Relaxed crystal structures

SrZnO2 (I-42d), relaxed in PBE:
{"group": "I-42d", "cell": {"a": 5.725, "c": 7.271}, "sites": [["Zn", "4a", 0, 0, 0], ["Sr", "4b", 0, 0, 0.5], ["O", "8d", 0.1892, 0.25, 0.125]]}

AgAlO2 (I-42d), relaxed in PBE:
{"group": "I-42d", "cell": {"a": 5.02, "c": 8.314}, "sites": [["Al", "4a", 0, 0, 0], ["Ag", "4b", 0, 0, 0.5], ["O", "8d", 0.1421, 0.25, 0.125]]}

BaCdO2 (I-42d), relaxed in PBE:
{"group": "I-42d", "cell": {"a": 6.165, "c": 8.132}, "sites": [["Cd", "4a", 0, 0, 0], ["Ba", "4b", 0, 0, 0.5], ["O", "8d", 0.2052, 0.25, 0.125]]}

RbInO2 (I-42d), relaxed in PBE:
{"group": "I-42d", "cell": {"a": 6.202, "c": 8.406}, "sites": [["In", "4a", 0, 0, 0], ["Rb", "4b", 0, 0, 0.5], ["O", "8d", 0.1481, 0.25, 0.125]]}

LiInO2 (I-42d), relaxed in PBE:
{"group": "I-42d", "cell": {"a": 4.679, "c": 9.765}, "sites": [["In", "4a", 0, 0, 0], ["Li", "4b", 0, 0, 0.5], ["O", "8d", 0.2618, 0.25, 0.125]]}

NaInO2 (I-42d), relaxed in PBE:
{"group": "I-42d", "cell": {"a": 5.299, "c": 9.383}, "sites": [["In", "4a", 0, 0, 0], ["Na", "4b", 0, 0, 0.5], ["O", "8d", 0.2089, 0.25, 0.125]]}

LiCuCl2 (I-42d), relaxed in PBE:
{"group": "I-42d", "cell": {"a": 5.44, "c": 11.038}, "sites": [["Cu", "4a", 0, 0, 0], ["Li", "4b", 0, 0, 0.5], ["Cl", "8d", 0.2442, 0.25, 0.125]]}

KCuCl2 (I-42d), relaxed in PBE:
{"group": "I-42d", "cell": {"a": 7.127, "c": 8.055}, "sites": [["Cu", "4a", 0, 0, 0], ["K", "4b", 0, 0, 0.5], ["Cl", "8d", 0.1634, 0.25, 0.125]]}

CsCuCl2 (I-42d), relaxed in PBE:
{"group": "I-42d", "cell": {"a": 7.528, "c": 8.315}, "sites": [["Cu", "4a", 0, 0, 0], ["Cs", "4b", 0, 0, 0.5], ["Cl", "8d", 0.1298, 0.25, 0.125]]}
